Relaxed point defects in RbKSn2O3 (R-3m)

Each is one defect in a periodic cell, named by the atoms that it adds and removes. Nearby atoms may have rearranged, and its site needn't be the most stable one. Unless it was free, the lattice is the bulk crystal's, which may come from another functional.

Sn in place of one O atom (K8O23Rb8Sn17, charge +1, atomic moments summing to 0.6 μB), relaxed in r2SCAN+rVV10:
56
Lattice="-6.0498 3.4928 9.5908 -6.0498 -3.4928 -9.5908 0 -6.9857 9.5908" pbc="T T T"
Sn -6.084 -3.509 -5.972
K -5.999 -3.498 -2.563
Sn -6.132 -6.821 -1.09
Sn -2.885 -1.714 -1.147
Sn -8.983 -1.742 -1.016
O -7.45 -2.885 -0.371
Rb -5.649 -0.116 -0.299
Rb -2.979 -4.981 -0.232
O -4.429 -2.618 -0.084
O -7.538 -7.819 0.03
O -10.472 -2.691 0.038
O -5.872 -5.304 0.259
Sn -6.01 -3.411 0.993
Sn -8.389 0.366 1.189
K -3.007 -1.718 2.382
K -6.432 -6.831 2.488
K -9.21 -2.271 2.573
Sn -6.05 -0.026 3.645
Sn -3.049 -5.097 3.681
Sn -9.157 -5.305 3.845
O -4.616 -6.058 4.588
O -7.586 -0.989 4.595
O -6.069 -8.739 4.684
O -10.616 -0.932 4.653
O -1.538 -0.888 4.709
Rb -6.069 -3.499 4.842
Rb -0.063 -3.509 4.819
O -4.592 -0.916 4.792
O -6.137 1.695 4.773
Rb -3.076 1.71 4.811
O -7.636 -6.16 4.889
O -9.147 -3.569 4.944
O -3.047 -3.515 5.022
Sn -5.996 -7.004 5.765
Sn -9.093 -1.695 5.788
Sn -3.029 -1.673 5.879
K -2.994 -5.225 7.148
K -5.991 -0.017 7.119
K -9.091 -5.285 7.174
Sn -6.213 -3.627 8.675
O -10.571 -4.38 9.195
O -7.417 0.876 9.443
Rb -12.02 -6.921 9.54
O -4.537 -4.433 9.471
O -2.866 -6.986 9.577
Rb -3.061 -1.79 9.582
O -6.106 -1.858 9.685
O -7.661 -4.682 9.974
Sn -3.011 -5.235 10.631
Sn -6.036 -0.01 10.637
Sn -9.574 -4.178 10.95
K -6.019 -3.53 12.069
O -7.622 -2.664 14.23
Rb -9.114 -5.272 14.287
O -4.599 -2.688 14.492
Sn -6.207 -3.539 15.426

Sn in place of one O atom (K8O23Rb8Sn17, charge -1, atomic moments summing to 0.5 μB), relaxed in r2SCAN+rVV10:
56
Lattice="-6.0498 3.4928 9.5908 -6.0498 -3.4928 -9.5908 0 -6.9857 9.5908" pbc="T T T"
Sn -5.991 -3.618 -5.933
O -5.98 -1.881 -4.787
K -6.078 -3.481 -2.487
Sn -6.158 -6.702 -1.082
Sn -3.022 -1.584 -1.13
Sn -9.054 -1.654 -0.977
O -7.555 -2.866 -0.261
Rb -6.091 -10.287 -0.093
Rb -3.019 -4.852 -0.128
O -4.574 -2.457 -0.105
O -1.512 -2.46 -0.053
O -7.574 -7.737 0.029
Rb -9.099 -5.198 0.039
O -5.9 -5.211 0.306
Sn -6.059 -3.312 1.042
Sn -9.016 0.053 1.409
K -6.093 -6.994 2.426
K -3.029 -1.659 2.387
K -9.062 -2.583 2.719
Sn -3.042 -5.141 3.69
Sn -6.106 -0.156 3.65
Sn -9.082 -5.447 3.879
O -4.543 -6.185 4.641
Rb -9.079 1.653 4.611
O -4.543 -0.984 4.75
O -1.514 -0.998 4.685
Rb -0.044 -3.589 4.833
O -10.634 -1.102 4.795
O -7.519 -1.118 4.803
O -6.154 1.609 4.762
Rb -3.043 1.598 4.813
O -7.551 -6.315 4.859
Rb -6.012 -3.586 4.852
O -9.088 -3.73 5.07
O -3.028 -3.603 5.106
Sn -5.937 -7.1 5.832
Sn -9.086 -1.828 5.915
Sn -3.01 -1.728 5.904
K -6.039 0.007 7.076
K -9.076 -5.377 7.238
K -3.036 -5.203 7.221
Sn -5.978 -3.219 8.533
O -10.636 -4.298 9.122
O -7.59 -4.238 9.162
O -4.584 0.691 9.264
Rb -5.994 -6.806 9.494
O -3.026 -6.847 9.563
O -4.584 -4.275 9.638
O -6.166 -1.704 9.907
Sn -9.137 -4.278 10.569
Sn -6.027 0.207 10.621
Sn -3.039 -5.125 10.681
K -6.064 -3.54 11.998
O -7.569 -2.693 14.195
O -4.562 -2.83 14.453
Sn -6.197 -3.618 15.398

Sn in place of one O atom (K8O23Rb8Sn17, charge +3, atomic moments summing to 0.7 μB), loosely relaxed in r2SCAN+rVV10:
56
Lattice="-6.0498 3.4928 9.5908 -6.0498 -3.4928 -9.5908 0 -6.9857 9.5908" pbc="T T T"
Sn -6.019 -3.606 -5.812
O -6.047 -1.807 -4.852
O -7.566 -4.402 -4.731
Rb -3.052 -1.84 -4.68
K -5.835 -3.544 -2.448
Sn -9.033 -2.625 -1.895
Sn -5.993 -6.88 -1.038
Sn -3.011 -1.698 -1.047
O -10.45 -2.368 -0.265
O -7.715 -2.414 -0.177
O -7.559 -7.743 -0.054
O -6.09 -5.096 -0.007
Sn -9.066 -0.724 0.018
O -4.542 -7.809 0.135
Rb -9.066 -5.301 0.144
Rb -3.014 -5.023 0.077
O -4.566 -2.501 0.054
O -1.491 -2.497 0.094
Sn -6.131 -3.347 1.03
K -6.168 -6.949 2.449
K -3.035 -1.708 2.405
K -9.084 -2.046 2.874
Sn -6.119 -0.102 3.747
Sn -3.074 -5.394 3.775
Sn -9.12 -5.269 3.844
O -3.05 -3.526 4.597
O -6.101 1.701 4.7
O -7.556 -6.176 4.751
O -1.515 -6.136 4.844
Rb -6.056 -3.579 4.826
Rb -0.046 -3.574 4.823
O -4.543 -0.87 4.798
O -4.554 -6.163 4.947
O -10.592 -0.971 4.912
O -7.575 -0.973 4.905
O -9.089 -3.588 5.029
Sn -3.063 -1.849 5.792
Sn -6.128 -7.092 5.865
Sn -9.084 -1.802 6.026
K -6.246 -0.038 7.115
K -3.029 -5.194 7.159
K -9.098 -5.145 7.218
Sn -6.088 -3.386 8.55
O -3.028 -6.872 9.467
O -5.979 -1.576 9.532
Rb -5.875 -6.815 9.568
Rb -0.166 -6.812 9.578
O -4.548 -4.25 9.566
O -7.568 -4.247 9.741
Sn -3.022 -5.152 10.578
Sn -5.931 0.161 10.583
Sn -9.077 -4.706 10.991
K -5.949 -3.436 12.054
Rb -3.058 -5.273 14.055
O -4.551 -2.703 14.465
Sn -6.079 -3.603 15.46

Sn in place of one Rb atom (K8O24Rb7Sn17, charge +1), relaxed in r2SCAN+rVV10:
56
Lattice="-6.0498 3.4928 9.5908 -6.0498 -3.4928 -9.5908 0 -6.9857 9.5908" pbc="T T T"
Sn -6.021 -3.407 -5.98
K -6.064 -3.419 -2.528
Sn -6.062 -6.926 -1.105
Sn -9.103 -1.722 -1.075
Sn -2.961 -1.691 -1.043
O -4.595 -2.728 -0.307
Sn -5.823 -10.046 -0.018
O -7.612 -2.63 0.01
Rb -6.035 -0.03 -0.023
O -6.123 -5.371 0.195
O -9.431 -0.061 0.194
O -3.151 -0.129 0.285
Sn -6.007 -3.447 0.993
K -9.06 -1.793 2.405
K -3.009 -1.812 2.41
K -6.046 -6.925 2.468
Sn -9.061 -5.19 3.74
Sn -2.954 -5.203 3.777
Sn -6.011 0.114 3.777
O -10.581 -0.853 4.639
O -1.51 -0.849 4.577
O -4.522 -6.09 4.739
O -7.556 -0.852 4.699
Rb -9.048 -8.686 4.792
O -6.042 -8.698 4.767
Rb -2.998 -8.684 4.815
O -10.559 -6.093 4.818
O -7.537 -6.068 4.773
O -9.063 -3.468 4.85
Rb -12.076 -3.444 4.753
Rb -6.022 -3.437 4.789
O -4.538 -0.872 4.789
O -1.497 -6.099 4.916
O -3.011 -3.478 4.885
O -6.031 1.765 5.026
Sn -6.028 -6.942 5.833
Sn -9.087 -1.658 5.798
Sn -2.957 -1.658 5.813
K -9.004 -5.214 7.117
K -3.065 -5.249 7.163
K -6.101 -0.016 7.176
Sn -6.024 -3.434 8.585
O -4.556 0.683 9.315
O -1.332 -4.756 9.418
O -7.598 -4.515 9.419
O -10.734 -4.667 9.528
O -4.473 -4.424 9.5
Rb -9.081 -1.772 9.579
Rb -3.048 -1.748 9.603
O -7.658 0.666 9.55
O -6.084 -1.863 9.904
Sn -6.029 0.084 10.616
Sn -2.994 -5.257 10.652
Sn -9.026 -5.222 10.677
K -5.996 -3.469 12.117
Sn -5.997 -3.41 15.561

Sn in place of one K atom (K7O24Rb8Sn17, charge +1), loosely relaxed in r2SCAN+rVV10:
56
Lattice="-6.0498 3.4928 9.5908 -6.0498 -3.4928 -9.5908 0 -6.9857 9.5908" pbc="T T T"
Rb -6.065 -3.509 -9.457
Sn -6.252 -3.621 -5.639
Rb -3.062 -1.76 -4.787
O -7.358 -4.27 -3.852
Sn -6.096 -3.532 -2.236
Sn -6.061 -7.135 -1.167
Sn -9.218 -1.727 -1.169
Sn -3.051 -1.787 -1.023
O -6.062 -5.06 -0.615
O -7.385 -2.695 -0.62
O -9.031 -0.032 -0.041
O -4.557 -7.76 0.061
O -7.547 -7.746 0.097
O -10.459 -2.661 0.163
O -4.481 -2.606 0.292
Sn -6.163 -3.55 0.897
K -6.065 -7 2.401
K -3.039 -1.769 2.402
K -9.08 -1.74 2.399
Sn -9.116 -5.258 3.74
Sn -3.047 -5.211 3.772
Sn -6.054 -0.036 3.751
O -6.036 -8.67 4.517
O -10.492 -0.868 4.502
Rb -6.087 -3.517 4.738
O -4.362 -0.794 4.674
O -7.567 -6.093 4.782
O -1.522 -6.112 4.776
O -9.06 -3.494 4.782
O -2.9 -3.401 4.776
O -10.6 -6.107 4.878
O -4.541 -6.048 4.905
O -7.48 -0.909 4.954
Sn -6.085 -7.056 5.811
Sn -9.156 -1.729 5.822
Sn -3.197 -1.801 6.018
K -3.052 -5.284 7.192
K -9.047 -5.222 7.157
K -6.12 0.009 7.206
Sn -6.06 -3.512 8.49
Rb -6.044 -6.978 9.547
O -2.982 -6.946 9.5
O -6.048 -1.742 9.522
O -7.482 0.916 9.544
O -7.575 -4.355 9.593
O -4.543 -4.365 9.568
Rb -9.054 -1.752 9.561
Rb -3.073 -1.787 9.628
Sn -9.079 -5.252 10.634
Sn -3.047 -5.24 10.647
Sn -6.054 -0.041 10.661
K -6.071 -3.507 11.985
O -6.047 -5.239 14.334
Rb -3.063 -5.195 14.346
Rb -6.042 -0.049 14.378
Sn -6.095 -3.522 15.463

One O vacancy (K20O59Rb20Sn40, charge +2), relaxed in r2SCAN+rVV10:
139
Lattice="-3.0249 -5.2393 14.3862 9.0746 8.7321 9.5908 -15.1244 1.7464 4.7954" pbc="T T T"
Sn -6.032 -0.004 3.736
Sn 0.017 -0.01 3.739
O -1.51 -0.886 4.765
Rb -8.954 1.744 4.796
O -6.045 1.745 4.801
Rb -3.017 1.741 4.804
O 0.003 1.738 4.793
Sn -6.033 3.502 5.856
Sn -0.004 3.482 5.863
K -6.021 0.002 7.2
K -0.011 0.006 7.188
K -3.016 5.238 7.195
K 3.015 5.235 7.189
Sn -9.083 1.734 8.543
Sn 6.037 6.974 8.527
Sn -3.026 1.786 8.555
O -6.049 -1.748 9.592
Rb -3.029 -1.734 9.573
O -13.603 0.854 9.603
O -10.594 0.854 9.608
O -7.56 0.865 9.576
O -4.535 0.876 9.588
O -1.516 0.887 9.589
O 1.516 0.881 9.583
Rb -12.099 3.471 9.58
O -9.079 3.488 9.588
Rb -6.052 3.497 9.597
Rb 0.006 3.503 9.59
O 3.031 3.493 9.58
O -10.583 6.095 9.59
O -7.562 6.11 9.591
O -4.539 6.125 9.592
O -1.507 6.123 9.586
O 1.515 6.118 9.587
O 4.541 6.109 9.601
O -3.028 3.508 9.667
Sn -6.051 0.003 10.647
Sn 0.001 0.012 10.629
Sn 3.02 5.234 10.647
Sn -12.101 -0.011 10.696
Sn -9.073 5.232 10.655
Sn -3.022 5.288 10.66
K -9.074 1.747 11.993
K -3.016 1.748 11.99
K 3.028 1.754 11.973
K -6.09 6.977 11.964
K 0.04 6.977 11.965
K 6.028 6.98 11.992
Sn -3.038 -1.756 13.319
Sn -15.122 -1.74 13.281
Sn -9.084 -1.745 13.33
Sn -12.093 3.492 13.316
Sn -6.033 3.492 13.328
Sn -0.007 3.5 13.324
Sn -3.017 8.879 13.465
O -15.127 0.011 14.349
O -1.503 -2.703 14.374
O -13.621 -2.605 14.374
O -10.588 -2.612 14.413
O -7.564 -2.619 14.378
O -4.535 -2.627 14.385
Rb -12.093 0.01 14.391
O -9.068 0.004 14.385
Rb -6.058 0.001 14.388
O -2.996 -0.031 14.399
Rb 0 -0.005 14.376
O -10.583 2.621 14.382
O -7.552 2.636 14.39
O -4.528 2.613 14.395
O -1.512 2.617 14.386
O 1.505 2.621 14.375
Rb -9.076 5.235 14.382
Rb -3.023 5.242 14.393
Rb 3.035 5.234 14.383
O 6.047 5.23 14.384
O -6.012 5.271 14.36
O -0.026 5.265 14.378
O -7.551 7.864 14.384
O -1.519 7.935 14.391
O 1.513 7.862 14.39
O 4.541 7.853 14.389
O -4.52 7.956 14.403
Sn -6.068 -3.492 15.445
Sn -3.016 1.736 15.448
Sn 3.012 1.744 15.441
Sn -9.071 1.753 15.445
Sn -6.057 6.991 15.448
Sn 6.061 6.979 15.439
Sn 0.014 6.993 15.453
K -15.126 -1.628 16.617
K -9.052 -1.745 16.777
K -3.064 -1.744 16.808
K -6.052 3.482 16.795
K 0.001 3.486 16.779
K -3.027 8.608 16.955
Sn 0 -0.056 18.11
Sn -12.09 -0.008 18.117
Sn -6.04 -0.001 18.121
Sn -9.075 5.228 18.119
Sn -3.021 5.222 18.142
Sn 3.026 5.236 18.124
O 0.006 1.725 19.099
O -13.628 -0.976 19.155
O -10.598 -0.884 19.183
O -7.562 -0.874 19.167
O -4.537 -0.886 19.184
O -1.516 -0.89 19.184
O -12.136 1.71 19.209
Rb -9.069 1.745 19.183
O -6.052 1.74 19.188
Rb -3.026 1.731 19.182
Rb 3.027 1.739 19.174
O -10.593 4.344 19.173
O -1.505 4.348 19.184
O -7.563 4.359 19.182
O -4.538 4.352 19.187
O 1.512 4.359 19.182
O 4.537 4.372 19.192
Rb -6.053 6.971 19.176
O -3.02 6.97 19.218
Rb 0.005 6.969 19.202
Sn -15.131 -1.889 20.106
Sn 0.005 3.446 20.215
Sn -6.053 3.487 20.248
K -12.059 0.007 21.603
K -9.072 5.232 21.57
K -3.025 5.23 21.584
K 3.005 5.231 21.569
Sn -9.075 1.75 22.914
Sn -3.019 1.75 22.907
O -9.07 3.494 23.98
Rb -6.048 3.509 23.987
O -3.027 3.495 23.977
Rb -0.006 3.492 23.965
O 3.022 3.49 23.971
Rb 5.93 3.493 23.977
O -7.555 6.127 23.958
Sn -9.066 5.248 25.023
Sn -3.039 5.243 25.031
